Relaxed structures from a DFT study of these cases:
- a 2-atom Bi cluster on Mo(110)
- a single Bi adatom on Mo(110)
- a 3-atom Bi cluster on Mo(110)
- a 4-atom Bi cluster on Mo(110)
- a 5-atom Bi cluster on Mo(110)
- a 6-atom Bi cluster on Mo(110)

They can include metastable forms and reference structures, such as a clean host or a free molecule. Learned potentials proposed many of the starting structures, and made any amorphous part.

A slab (Bi4Mo96), relaxed in r2SCAN+rVV10 with the first 48 atoms held:
100
Lattice="10.8887 -7.6995 0 7.2591 10.266 0 0 0 25.2" pbc="T T F"
Mo 7.259 -5.133 2
Mo 9.981 -5.133 2
Mo 3.63 -2.566 2
Mo 6.352 -2.566 2
Mo 9.074 -2.566 2
Mo 11.796 -2.566 2
Mo 0 0 2
Mo 2.722 0 2
Mo 5.444 0 2
Mo 8.166 0 2
Mo 10.889 0 2
Mo 13.611 0 2
Mo 1.815 2.566 2
Mo 4.537 2.566 2
Mo 7.259 2.566 2
Mo 9.981 2.566 2
Mo 12.704 2.566 2
Mo 15.426 2.566 2
Mo 3.63 5.133 2
Mo 6.352 5.133 2
Mo 9.074 5.133 2
Mo 11.796 5.133 2
Mo 5.444 7.7 2
Mo 8.166 7.7 2
Mo 9.074 -6.416 4.223
Mo 5.444 -3.85 4.223
Mo 8.166 -3.85 4.223
Mo 10.889 -3.85 4.223
Mo 1.815 -1.283 4.223
Mo 4.537 -1.283 4.223
Mo 7.259 -1.283 4.223
Mo 9.981 -1.283 4.223
Mo 12.704 -1.283 4.223
Mo 0.907 1.283 4.223
Mo 3.63 1.283 4.223
Mo 6.352 1.283 4.223
Mo 9.074 1.283 4.223
Mo 11.796 1.283 4.223
Mo 14.518 1.283 4.223
Mo 2.722 3.85 4.223
Mo 5.444 3.85 4.223
Mo 8.166 3.85 4.223
Mo 10.889 3.85 4.223
Mo 13.611 3.85 4.223
Mo 4.537 6.416 4.223
Mo 7.259 6.416 4.223
Mo 9.981 6.416 4.223
Mo 6.352 8.983 4.223
Mo 9.982 -5.121 6.445
Mo 6.349 -2.562 6.449
Mo 9.082 -2.549 6.433
Mo 5.44 -0.003 6.446
Mo 13.601 -0.019 6.426
Mo 4.537 2.563 6.448
Mo 7.259 2.57 6.448
Mo 12.702 2.553 6.442
Mo 6.356 5.136 6.446
Mo 10.883 -7.691 6.464
Mo 11.8 -2.571 6.458
Mo 2.722 -0.006 6.451
Mo 8.162 0.009 6.456
Mo 10.883 0.003 6.457
Mo 1.817 2.562 6.454
Mo 9.98 2.57 6.453
Mo 15.428 2.575 6.465
Mo 3.635 5.125 6.456
Mo 9.075 5.139 6.451
Mo 11.802 5.123 6.465
Mo 14.516 5.126 6.464
Mo 5.445 7.696 6.452
Mo 8.162 7.704 6.457
Mo 10.893 7.695 6.456
Mo 10.914 -3.854 8.578
Mo 8.224 -3.782 8.563
Mo 1.814 -1.284 8.593
Mo 4.544 -1.29 8.595
Mo 7.239 -1.262 8.583
Mo 9.983 -1.271 8.57
Mo 12.702 -1.293 8.568
Mo 14.461 1.218 8.565
Mo 0.911 1.287 8.588
Mo 3.635 1.276 8.581
Mo 6.345 1.289 8.582
Mo 9.067 1.293 8.591
Mo 11.775 1.291 8.578
Mo 2.73 3.841 8.591
Mo 5.453 3.846 8.582
Mo 10.888 3.846 8.59
Mo 8.162 3.857 8.582
Mo 4.557 6.397 8.586
Mo 7.254 6.42 8.595
Mo 9.985 6.415 8.594
Mo 12.668 6.419 8.639
Mo 6.39 8.973 8.639
Mo 9.113 -6.372 8.672
Mo 13.577 3.805 8.671
Bi 7.144 -4.757 10.892
Bi 15.536 2.209 10.882
Bi 13.566 4.724 13.731
Bi 15.151 2.468 13.909

A slab (Bi4Mo96), relaxed in RPBE with the first 48 atoms held:
100
Lattice="10.9981 -7.7769 0 7.3321 10.3691 0 0 0 25.4533" pbc="T T F"
Mo 7.332 -5.185 2.02
Mo 10.081 -5.185 2.02
Mo 3.667 -2.592 2.02
Mo 6.416 -2.592 2.02
Mo 9.165 -2.592 2.02
Mo 11.915 -2.592 2.02
Mo 0 0 2.02
Mo 2.749 0 2.02
Mo 5.499 0 2.02
Mo 8.248 0 2.02
Mo 10.998 0 2.02
Mo 13.748 0 2.02
Mo 1.833 2.592 2.02
Mo 4.583 2.592 2.02
Mo 7.332 2.592 2.02
Mo 10.081 2.592 2.02
Mo 12.832 2.592 2.02
Mo 15.581 2.592 2.02
Mo 3.667 5.185 2.02
Mo 6.416 5.185 2.02
Mo 9.165 5.185 2.02
Mo 11.915 5.185 2.02
Mo 5.499 7.777 2.02
Mo 8.248 7.777 2.02
Mo 9.165 -6.481 4.265
Mo 5.499 -3.889 4.265
Mo 8.248 -3.889 4.265
Mo 10.998 -3.889 4.265
Mo 1.833 -1.296 4.265
Mo 4.583 -1.296 4.265
Mo 7.332 -1.296 4.265
Mo 10.081 -1.296 4.265
Mo 12.832 -1.296 4.265
Mo 0.916 1.296 4.265
Mo 3.667 1.296 4.265
Mo 6.416 1.296 4.265
Mo 9.165 1.296 4.265
Mo 11.915 1.296 4.265
Mo 14.664 1.296 4.265
Mo 2.749 3.889 4.265
Mo 5.499 3.889 4.265
Mo 8.248 3.889 4.265
Mo 10.998 3.889 4.265
Mo 13.748 3.889 4.265
Mo 4.583 6.48 4.265
Mo 7.332 6.48 4.265
Mo 10.081 6.48 4.265
Mo 6.416 9.073 4.265
Mo 7.337 -5.183 6.521
Mo 10.097 -5.184 6.518
Mo 3.664 -2.591 6.515
Mo 6.391 -2.6 6.489
Mo 9.161 -2.592 6.531
Mo 11.914 -2.598 6.52
Mo 2.745 -0.008 6.489
Mo 5.485 -0.004 6.531
Mo 8.24 0.01 6.531
Mo 10.988 0.004 6.529
Mo 13.743 -0.005 6.51
Mo 16.492 -0.001 6.515
Mo 1.841 2.584 6.532
Mo 4.601 2.598 6.518
Mo 7.327 2.576 6.522
Mo 10.086 2.608 6.5
Mo 12.831 2.593 6.513
Mo 15.582 2.595 6.511
Mo 18.326 2.591 6.517
Mo 3.676 5.181 6.529
Mo 6.428 5.187 6.5
Mo 9.186 5.209 6.474
Mo 11.924 5.181 6.515
Mo 8.229 7.764 6.481
Mo 5.503 -3.882 8.648
Mo 8.287 3.938 8.641
Mo 7.316 6.49 8.635
Mo 10.081 6.478 8.639
Mo 9.123 9.027 8.636
Mo 9.182 -6.477 8.66
Mo 11.895 -6.485 8.736
Mo 8.261 -3.888 8.666
Mo 11.027 -3.901 8.682
Mo 13.736 -3.85 8.717
Mo 4.567 -1.314 8.733
Mo 7.254 -1.325 8.674
Mo 10.111 -1.297 8.718
Mo 12.82 -1.292 8.67
Mo 3.681 1.282 8.701
Mo 9.2 1.33 8.735
Mo 11.913 1.297 8.671
Mo 14.658 1.3 8.654
Mo 17.404 1.307 8.67
Mo 5.536 3.937 8.716
Mo 11.017 3.868 8.656
Mo 13.752 3.879 8.663
Mo 4.584 6.483 8.676
Mo 6.401 1.27 8.802
Bi 2.656 -0.208 11.039
Bi 8.365 -0.302 11.068
Bi 4.301 2.788 11.11
Bi 7.605 2.909 11.144

A slab (Bi4Mo96), relaxed in PBEsol with the first 48 atoms held:
100
Lattice="10.8412 -7.6659 0 7.2275 10.2212 0 0 0 25.0901" pbc="T T F"
Mo 7.227 -5.111 1.991
Mo 9.938 -5.111 1.991
Mo 3.614 -2.555 1.991
Mo 6.324 -2.555 1.991
Mo 9.034 -2.555 1.991
Mo 11.745 -2.555 1.991
Mo 0 0 1.991
Mo 2.71 0 1.991
Mo 5.42 0 1.991
Mo 8.13 0 1.991
Mo 10.841 0 1.991
Mo 13.552 0 1.991
Mo 1.807 2.555 1.991
Mo 4.517 2.555 1.991
Mo 7.227 2.555 1.991
Mo 9.937 2.555 1.991
Mo 12.649 2.555 1.991
Mo 15.359 2.555 1.991
Mo 3.614 5.111 1.991
Mo 6.324 5.111 1.991
Mo 9.035 5.111 1.991
Mo 11.745 5.111 1.991
Mo 5.42 7.666 1.991
Mo 8.13 7.666 1.991
Mo 9.034 -6.388 4.205
Mo 5.42 -3.833 4.205
Mo 8.13 -3.833 4.205
Mo 10.841 -3.833 4.205
Mo 1.807 -1.277 4.205
Mo 4.517 -1.277 4.205
Mo 7.227 -1.278 4.205
Mo 9.938 -1.278 4.205
Mo 12.649 -1.277 4.205
Mo 0.903 1.277 4.205
Mo 3.614 1.277 4.205
Mo 6.324 1.277 4.205
Mo 9.034 1.277 4.205
Mo 11.745 1.277 4.205
Mo 14.455 1.277 4.205
Mo 2.71 3.833 4.205
Mo 5.42 3.833 4.205
Mo 8.13 3.833 4.205
Mo 10.841 3.833 4.205
Mo 13.552 3.833 4.205
Mo 4.517 6.388 4.205
Mo 7.227 6.388 4.205
Mo 9.938 6.388 4.205
Mo 6.324 8.944 4.205
Mo 7.233 -5.108 6.423
Mo 9.951 -5.109 6.422
Mo 3.614 -2.555 6.42
Mo 6.303 -2.563 6.395
Mo 9.032 -2.555 6.433
Mo 11.744 -2.56 6.425
Mo 2.705 -0.008 6.388
Mo 5.408 -0.005 6.432
Mo 8.124 0.008 6.432
Mo 10.832 0.002 6.433
Mo 13.547 -0.006 6.412
Mo 16.257 -0.001 6.42
Mo 1.814 2.549 6.436
Mo 7.222 2.539 6.425
Mo 4.534 2.563 6.416
Mo 9.943 2.569 6.404
Mo 12.648 2.554 6.417
Mo 15.359 2.559 6.414
Mo 18.064 2.557 6.421
Mo 3.621 5.106 6.433
Mo 6.334 5.114 6.404
Mo 9.054 5.134 6.381
Mo 11.754 5.107 6.42
Mo 8.112 7.654 6.387
Mo 9.047 -6.386 8.538
Mo 5.425 -3.83 8.528
Mo 8.145 -3.836 8.546
Mo 7.153 -1.313 8.542
Mo 12.639 -1.271 8.548
Mo 11.747 1.278 8.55
Mo 14.449 1.282 8.532
Mo 17.151 1.289 8.549
Mo 10.865 3.814 8.536
Mo 13.557 3.825 8.54
Mo 8.174 3.889 8.511
Mo 7.21 6.403 8.518
Mo 9.939 6.382 8.522
Mo 8.99 8.896 8.504
Mo 11.725 -6.392 8.614
Mo 10.866 -3.845 8.561
Mo 13.539 -3.794 8.597
Mo 4.498 -1.3 8.61
Mo 9.965 -1.281 8.596
Mo 15.357 -1.272 8.555
Mo 3.626 1.265 8.555
Mo 9.073 1.313 8.604
Mo 5.456 3.885 8.585
Mo 6.312 1.253 8.668
Bi 8.223 -0.275 10.889
Bi 2.638 -0.182 10.854
Bi 4.26 2.714 10.929
Bi 7.482 2.853 10.962

A slab (Bi4Mo96), relaxed in RPBE with the first 48 atoms held:
100
Lattice="10.9981 -7.7769 0 7.3321 10.3691 0 0 0 25.4533" pbc="T T F"
Mo 7.332 -5.185 2.02
Mo 10.081 -5.185 2.02
Mo 3.667 -2.592 2.02
Mo 6.416 -2.592 2.02
Mo 9.165 -2.592 2.02
Mo 11.915 -2.592 2.02
Mo 0 0 2.02
Mo 2.749 0 2.02
Mo 5.499 0 2.02
Mo 8.248 0 2.02
Mo 10.998 0 2.02
Mo 13.748 0 2.02
Mo 1.833 2.592 2.02
Mo 4.583 2.592 2.02
Mo 7.332 2.592 2.02
Mo 10.081 2.592 2.02
Mo 12.832 2.592 2.02
Mo 15.581 2.592 2.02
Mo 3.667 5.185 2.02
Mo 6.416 5.185 2.02
Mo 9.165 5.185 2.02
Mo 11.915 5.185 2.02
Mo 5.499 7.777 2.02
Mo 8.248 7.777 2.02
Mo 9.165 -6.481 4.265
Mo 5.499 -3.889 4.265
Mo 8.248 -3.889 4.265
Mo 10.998 -3.889 4.265
Mo 1.833 -1.296 4.265
Mo 4.583 -1.296 4.265
Mo 7.332 -1.296 4.265
Mo 10.081 -1.296 4.265
Mo 12.832 -1.296 4.265
Mo 0.916 1.296 4.265
Mo 3.667 1.296 4.265
Mo 6.416 1.296 4.265
Mo 9.165 1.296 4.265
Mo 11.915 1.296 4.265
Mo 14.664 1.296 4.265
Mo 2.749 3.889 4.265
Mo 5.499 3.889 4.265
Mo 8.248 3.889 4.265
Mo 10.998 3.889 4.265
Mo 13.748 3.889 4.265
Mo 4.583 6.48 4.265
Mo 7.332 6.48 4.265
Mo 10.081 6.48 4.265
Mo 6.416 9.073 4.265
Mo 10.99 -7.766 6.531
Mo 10.079 -5.168 6.509
Mo 3.672 -2.598 6.522
Mo 6.418 -2.59 6.52
Mo 9.175 -2.573 6.495
Mo 11.918 -2.597 6.523
Mo 2.748 -0.007 6.519
Mo 5.495 -0.004 6.513
Mo 8.243 0.008 6.52
Mo 10.994 0.005 6.523
Mo 13.737 -0.021 6.494
Mo 1.833 2.588 6.519
Mo 4.582 2.589 6.515
Mo 7.332 2.595 6.515
Mo 10.082 2.596 6.518
Mo 12.833 2.577 6.508
Mo 15.584 2.603 6.528
Mo 3.671 5.177 6.52
Mo 6.419 5.189 6.514
Mo 9.167 5.191 6.517
Mo 11.923 5.174 6.532
Mo 14.662 5.173 6.528
Mo 5.497 7.774 6.519
Mo 8.243 7.782 6.524
Mo 10.08 -1.29 8.645
Mo 12.833 -1.301 8.645
Mo 11.915 -6.475 8.671
Mo 9.204 -6.433 8.749
Mo 11.017 -3.896 8.657
Mo 8.303 -3.834 8.656
Mo 1.829 -1.293 8.668
Mo 4.594 -1.308 8.67
Mo 7.313 -1.282 8.666
Mo 14.614 1.24 8.655
Mo 3.668 1.292 8.66
Mo 6.41 1.297 8.661
Mo 9.154 1.306 8.668
Mo 11.895 1.302 8.655
Mo 2.759 3.878 8.668
Mo 5.503 3.887 8.662
Mo 8.245 3.893 8.659
Mo 10.996 3.882 8.67
Mo 4.601 6.467 8.666
Mo 7.32 6.491 8.671
Mo 10.086 6.476 8.667
Mo 12.801 6.477 8.719
Mo 6.444 9.075 8.717
Mo 13.708 3.837 8.752
Bi 7.239 -4.85 11.041
Bi 15.67 2.267 11.043
Bi 15.919 2.767 14.335
Bi 14.486 5.12 14.345

A slab (Bi4Mo96), relaxed in PBEsol with the first 48 atoms held:
100
Lattice="10.8412 -7.6659 0 7.2275 10.2212 0 0 0 25.0901" pbc="T T F"
Mo 7.227 -5.111 1.991
Mo 9.938 -5.111 1.991
Mo 3.614 -2.555 1.991
Mo 6.324 -2.555 1.991
Mo 9.034 -2.555 1.991
Mo 11.745 -2.555 1.991
Mo 0 0 1.991
Mo 2.71 0 1.991
Mo 5.42 0 1.991
Mo 8.13 0 1.991
Mo 10.841 0 1.991
Mo 13.552 0 1.991
Mo 1.807 2.555 1.991
Mo 4.517 2.555 1.991
Mo 7.227 2.555 1.991
Mo 9.937 2.555 1.991
Mo 12.649 2.555 1.991
Mo 15.359 2.555 1.991
Mo 3.614 5.111 1.991
Mo 6.324 5.111 1.991
Mo 9.035 5.111 1.991
Mo 11.745 5.111 1.991
Mo 5.42 7.666 1.991
Mo 8.13 7.666 1.991
Mo 9.034 -6.388 4.205
Mo 5.42 -3.833 4.205
Mo 8.13 -3.833 4.205
Mo 10.841 -3.833 4.205
Mo 1.807 -1.277 4.205
Mo 4.517 -1.277 4.205
Mo 7.227 -1.278 4.205
Mo 9.938 -1.278 4.205
Mo 12.649 -1.277 4.205
Mo 0.903 1.277 4.205
Mo 3.614 1.277 4.205
Mo 6.324 1.277 4.205
Mo 9.034 1.277 4.205
Mo 11.745 1.277 4.205
Mo 14.455 1.277 4.205
Mo 2.71 3.833 4.205
Mo 5.42 3.833 4.205
Mo 8.13 3.833 4.205
Mo 10.841 3.833 4.205
Mo 13.552 3.833 4.205
Mo 4.517 6.388 4.205
Mo 7.227 6.388 4.205
Mo 9.938 6.388 4.205
Mo 6.324 8.944 4.205
Mo 10.834 -7.657 6.435
Mo 9.935 -5.098 6.413
Mo 6.322 -2.553 6.42
Mo 11.748 -2.561 6.426
Mo 9.042 -2.538 6.402
Mo 2.708 -0.007 6.42
Mo 5.416 -0.003 6.415
Mo 8.126 0.009 6.423
Mo 10.836 0.004 6.425
Mo 13.543 -0.019 6.395
Mo 1.806 2.55 6.423
Mo 12.65 2.541 6.409
Mo 4.517 2.552 6.417
Mo 7.228 2.559 6.417
Mo 9.939 2.561 6.42
Mo 15.361 2.564 6.431
Mo 3.62 5.103 6.423
Mo 6.329 5.114 6.415
Mo 9.036 5.118 6.42
Mo 11.752 5.1 6.436
Mo 14.453 5.103 6.43
Mo 5.421 7.664 6.423
Mo 8.126 7.672 6.427
Mo 10.846 7.66 6.427
Mo 8.184 -3.766 8.519
Mo 10.867 -3.836 8.535
Mo 1.806 -1.275 8.549
Mo 7.207 -1.253 8.541
Mo 9.938 -1.267 8.526
Mo 12.647 -1.286 8.524
Mo 14.403 1.214 8.522
Mo 3.617 1.272 8.535
Mo 6.32 1.283 8.537
Mo 9.029 1.286 8.545
Mo 11.722 1.283 8.534
Mo 2.716 3.825 8.544
Mo 5.425 3.829 8.537
Mo 8.127 3.838 8.536
Mo 10.838 3.828 8.548
Mo 4.537 6.366 8.543
Mo 9.941 6.384 8.55
Mo 9.07 -6.346 8.617
Mo 4.527 -1.285 8.55
Mo 0.909 1.283 8.55
Mo 13.52 3.788 8.618
Mo 7.22 6.392 8.551
Mo 12.618 6.392 8.596
Mo 6.356 8.933 8.597
Bi 15.461 2.223 10.842
Bi 7.116 -4.758 10.851
Bi 13.597 4.746 13.736
Bi 15.143 2.466 13.885

A slab (Bi5Mo96), relaxed in r2SCAN+rVV10 with the first 48 atoms held:
101
Lattice="10.8887 -7.6995 0 7.2591 10.266 0 0 0 25.2" pbc="T T F"
Mo 7.259 -5.133 2
Mo 9.981 -5.133 2
Mo 3.63 -2.566 2
Mo 6.352 -2.566 2
Mo 9.074 -2.566 2
Mo 11.796 -2.566 2
Mo 0 0 2
Mo 2.722 0 2
Mo 5.444 0 2
Mo 8.166 0 2
Mo 10.889 0 2
Mo 13.611 0 2
Mo 1.815 2.566 2
Mo 4.537 2.566 2
Mo 7.259 2.566 2
Mo 9.981 2.566 2
Mo 12.704 2.566 2
Mo 15.426 2.566 2
Mo 3.63 5.133 2
Mo 6.352 5.133 2
Mo 9.074 5.133 2
Mo 11.796 5.133 2
Mo 5.444 7.7 2
Mo 8.166 7.7 2
Mo 9.074 -6.416 4.223
Mo 5.444 -3.85 4.223
Mo 8.166 -3.85 4.223
Mo 10.889 -3.85 4.223
Mo 1.815 -1.283 4.223
Mo 4.537 -1.283 4.223
Mo 7.259 -1.283 4.223
Mo 9.981 -1.283 4.223
Mo 12.704 -1.283 4.223
Mo 0.907 1.283 4.223
Mo 3.63 1.283 4.223
Mo 6.352 1.283 4.223
Mo 9.074 1.283 4.223
Mo 11.796 1.283 4.223
Mo 14.518 1.283 4.223
Mo 2.722 3.85 4.223
Mo 5.444 3.85 4.223
Mo 8.166 3.85 4.223
Mo 10.889 3.85 4.223
Mo 13.611 3.85 4.223
Mo 4.537 6.416 4.223
Mo 7.259 6.416 4.223
Mo 9.981 6.416 4.223
Mo 6.352 8.983 4.223
Mo 9.988 -5.123 6.448
Mo 3.632 -2.563 6.442
Mo 14.518 -2.555 6.431
Mo 10.9 0.003 6.431
Mo 13.611 0 6.447
Mo 15.408 2.542 6.406
Mo 12.704 2.588 6.417
Mo 18.14 2.56 6.433
Mo 9.07 5.128 6.442
Mo 11.794 5.137 6.447
Mo 14.515 5.124 6.434
Mo 5.464 7.707 6.417
Mo 8.171 7.699 6.447
Mo 12.689 -5.138 6.452
Mo 6.358 -2.57 6.46
Mo 9.074 -2.582 6.452
Mo 11.799 -2.562 6.467
Mo 2.717 0.005 6.46
Mo 5.449 0.007 6.452
Mo 8.174 -0.002 6.472
Mo 4.532 2.573 6.472
Mo 7.254 2.56 6.46
Mo 9.977 2.568 6.455
Mo 6.355 5.13 6.455
Mo 16.292 3.792 8.549
Mo 8.128 -3.895 8.634
Mo 5.438 -3.847 8.599
Mo 13.588 -3.821 8.62
Mo 1.82 -1.288 8.599
Mo 4.536 -1.284 8.582
Mo 7.218 -1.289 8.64
Mo 10.016 -1.295 8.62
Mo 0.878 1.232 8.634
Mo 3.638 1.243 8.64
Mo 6.35 1.281 8.606
Mo 11.83 1.341 8.553
Mo 14.519 1.284 8.563
Mo 8.158 3.838 8.579
Mo 10.876 3.864 8.596
Mo 13.584 3.862 8.556
Mo 7.277 6.409 8.596
Mo 9.98 6.415 8.575
Mo 4.58 6.468 8.553
Mo 6.372 8.961 8.556
Mo 10.898 -3.837 8.71
Mo 12.727 -1.25 8.712
Mo 9.074 1.298 8.657
Mo 5.459 3.855 8.657
Bi 14.557 -2.326 10.923
Bi 11.105 0.116 10.923
Bi 9.717 -5.505 11.015
Bi 8.845 -2.38 10.986
Bi 2.066 2.413 10.986

A slab (Bi5Mo96), relaxed in RPBE with the first 48 atoms held:
101
Lattice="10.9981 -7.7769 0 7.3321 10.3691 0 0 0 25.4533" pbc="T T F"
Mo 7.332 -5.185 2.02
Mo 10.081 -5.185 2.02
Mo 3.667 -2.592 2.02
Mo 6.416 -2.592 2.02
Mo 9.165 -2.592 2.02
Mo 11.915 -2.592 2.02
Mo 0 0 2.02
Mo 2.749 0 2.02
Mo 5.499 0 2.02
Mo 8.248 0 2.02
Mo 10.998 0 2.02
Mo 13.748 0 2.02
Mo 1.833 2.592 2.02
Mo 4.583 2.592 2.02
Mo 7.332 2.592 2.02
Mo 10.081 2.592 2.02
Mo 12.832 2.592 2.02
Mo 15.581 2.592 2.02
Mo 3.667 5.185 2.02
Mo 6.416 5.185 2.02
Mo 9.165 5.185 2.02
Mo 11.915 5.185 2.02
Mo 5.499 7.777 2.02
Mo 8.248 7.777 2.02
Mo 9.165 -6.481 4.265
Mo 5.499 -3.889 4.265
Mo 8.248 -3.889 4.265
Mo 10.998 -3.889 4.265
Mo 1.833 -1.296 4.265
Mo 4.583 -1.296 4.265
Mo 7.332 -1.296 4.265
Mo 10.081 -1.296 4.265
Mo 12.832 -1.296 4.265
Mo 0.916 1.296 4.265
Mo 3.667 1.296 4.265
Mo 6.416 1.296 4.265
Mo 9.165 1.296 4.265
Mo 11.915 1.296 4.265
Mo 14.664 1.296 4.265
Mo 2.749 3.889 4.265
Mo 5.499 3.889 4.265
Mo 8.248 3.889 4.265
Mo 10.998 3.889 4.265
Mo 13.748 3.889 4.265
Mo 4.583 6.48 4.265
Mo 7.332 6.48 4.265
Mo 10.081 6.48 4.265
Mo 6.416 9.073 4.265
Mo 10.09 -5.173 6.513
Mo 12.815 -5.187 6.517
Mo 3.669 -2.588 6.508
Mo 6.424 -2.597 6.526
Mo 9.168 -2.608 6.517
Mo 11.918 -2.587 6.535
Mo 14.661 -2.58 6.495
Mo 2.743 0.007 6.526
Mo 5.505 0.008 6.518
Mo 8.258 -0.004 6.537
Mo 11.011 0.001 6.495
Mo 13.748 0.001 6.513
Mo 4.575 2.6 6.537
Mo 7.327 2.585 6.526
Mo 10.078 2.593 6.521
Mo 12.832 2.613 6.481
Mo 15.562 2.566 6.47
Mo 18.321 2.587 6.498
Mo 6.418 5.181 6.521
Mo 9.161 5.178 6.508
Mo 11.912 5.189 6.512
Mo 14.662 5.175 6.498
Mo 5.518 7.785 6.481
Mo 8.253 7.776 6.512
Mo 11.947 1.347 8.635
Mo 14.664 1.296 8.638
Mo 16.46 3.836 8.628
Mo 13.724 3.9 8.634
Mo 4.62 6.529 8.635
Mo 6.434 9.054 8.634
Mo 5.496 -3.887 8.675
Mo 8.214 -3.931 8.715
Mo 13.724 -3.86 8.707
Mo 1.835 -1.299 8.675
Mo 4.581 -1.298 8.663
Mo 7.289 -1.3 8.72
Mo 10.117 -1.309 8.707
Mo 0.888 1.249 8.715
Mo 3.676 1.254 8.72
Mo 6.413 1.293 8.685
Mo 9.163 1.312 8.734
Mo 5.515 3.892 8.734
Mo 8.241 3.877 8.661
Mo 10.988 3.899 8.671
Mo 7.346 6.475 8.671
Mo 10.081 6.48 8.653
Mo 11.008 -3.875 8.795
Mo 12.854 -1.263 8.798
Bi 9.808 -5.57 11.144
Bi 8.909 -2.397 11.114
Bi 14.709 -2.349 11.053
Bi 11.212 0.123 11.053
Bi 2.101 2.417 11.114

A slab (Bi5Mo96), relaxed in PBEsol with the first 48 atoms held:
101
Lattice="10.8412 -7.6659 0 7.2275 10.2212 0 0 0 25.0901" pbc="T T F"
Mo 7.227 -5.111 1.991
Mo 9.938 -5.111 1.991
Mo 3.614 -2.555 1.991
Mo 6.324 -2.555 1.991
Mo 9.034 -2.555 1.991
Mo 11.745 -2.555 1.991
Mo 0 0 1.991
Mo 2.71 0 1.991
Mo 5.42 0 1.991
Mo 8.13 0 1.991
Mo 10.841 0 1.991
Mo 13.552 0 1.991
Mo 1.807 2.555 1.991
Mo 4.517 2.555 1.991
Mo 7.227 2.555 1.991
Mo 9.937 2.555 1.991
Mo 12.649 2.555 1.991
Mo 15.359 2.555 1.991
Mo 3.614 5.111 1.991
Mo 6.324 5.111 1.991
Mo 9.035 5.111 1.991
Mo 11.745 5.111 1.991
Mo 5.42 7.666 1.991
Mo 8.13 7.666 1.991
Mo 9.034 -6.388 4.205
Mo 5.42 -3.833 4.205
Mo 8.13 -3.833 4.205
Mo 10.841 -3.833 4.205
Mo 1.807 -1.277 4.205
Mo 4.517 -1.277 4.205
Mo 7.227 -1.278 4.205
Mo 9.938 -1.278 4.205
Mo 12.649 -1.277 4.205
Mo 0.903 1.277 4.205
Mo 3.614 1.277 4.205
Mo 6.324 1.277 4.205
Mo 9.034 1.277 4.205
Mo 11.745 1.277 4.205
Mo 14.455 1.277 4.205
Mo 2.71 3.833 4.205
Mo 5.42 3.833 4.205
Mo 8.13 3.833 4.205
Mo 10.841 3.833 4.205
Mo 13.552 3.833 4.205
Mo 4.517 6.388 4.205
Mo 7.227 6.388 4.205
Mo 9.938 6.388 4.205
Mo 6.324 8.944 4.205
Mo 9.946 -5.099 6.416
Mo 12.634 -5.115 6.416
Mo 3.617 -2.551 6.411
Mo 6.332 -2.558 6.43
Mo 9.035 -2.57 6.416
Mo 11.749 -2.549 6.436
Mo 14.454 -2.545 6.396
Mo 2.705 0.007 6.43
Mo 5.426 0.007 6.423
Mo 8.138 -0.003 6.441
Mo 10.852 0.003 6.396
Mo 13.552 0 6.418
Mo 7.222 2.548 6.431
Mo 15.34 2.53 6.377
Mo 4.512 2.561 6.441
Mo 9.933 2.556 6.425
Mo 12.649 2.575 6.388
Mo 18.061 2.55 6.403
Mo 6.326 5.106 6.425
Mo 9.03 5.104 6.412
Mo 11.743 5.115 6.417
Mo 14.453 5.101 6.403
Mo 5.439 7.674 6.387
Mo 8.135 7.666 6.417
Mo 4.514 -1.281 8.544
Mo 11.777 1.33 8.509
Mo 14.457 1.28 8.524
Mo 8.124 3.824 8.541
Mo 10.83 3.845 8.55
Mo 13.526 3.845 8.518
Mo 16.222 3.777 8.503
Mo 4.556 6.436 8.509
Mo 7.243 6.382 8.55
Mo 9.937 6.387 8.531
Mo 6.344 8.923 8.518
Mo 8.095 -3.874 8.585
Mo 5.415 -3.83 8.554
Mo 13.532 -3.809 8.566
Mo 1.811 -1.282 8.554
Mo 7.184 -1.279 8.599
Mo 9.967 -1.288 8.566
Mo 0.876 1.231 8.585
Mo 3.627 1.237 8.599
Mo 6.323 1.276 8.566
Mo 9.033 1.293 8.614
Mo 5.436 3.837 8.614
Mo 10.85 -3.821 8.663
Mo 12.671 -1.246 8.664
Bi 8.796 -2.361 10.934
Bi 14.47 -2.329 10.874
Bi 11.05 0.089 10.874
Bi 2.069 2.396 10.934
Bi 9.691 -5.459 10.96
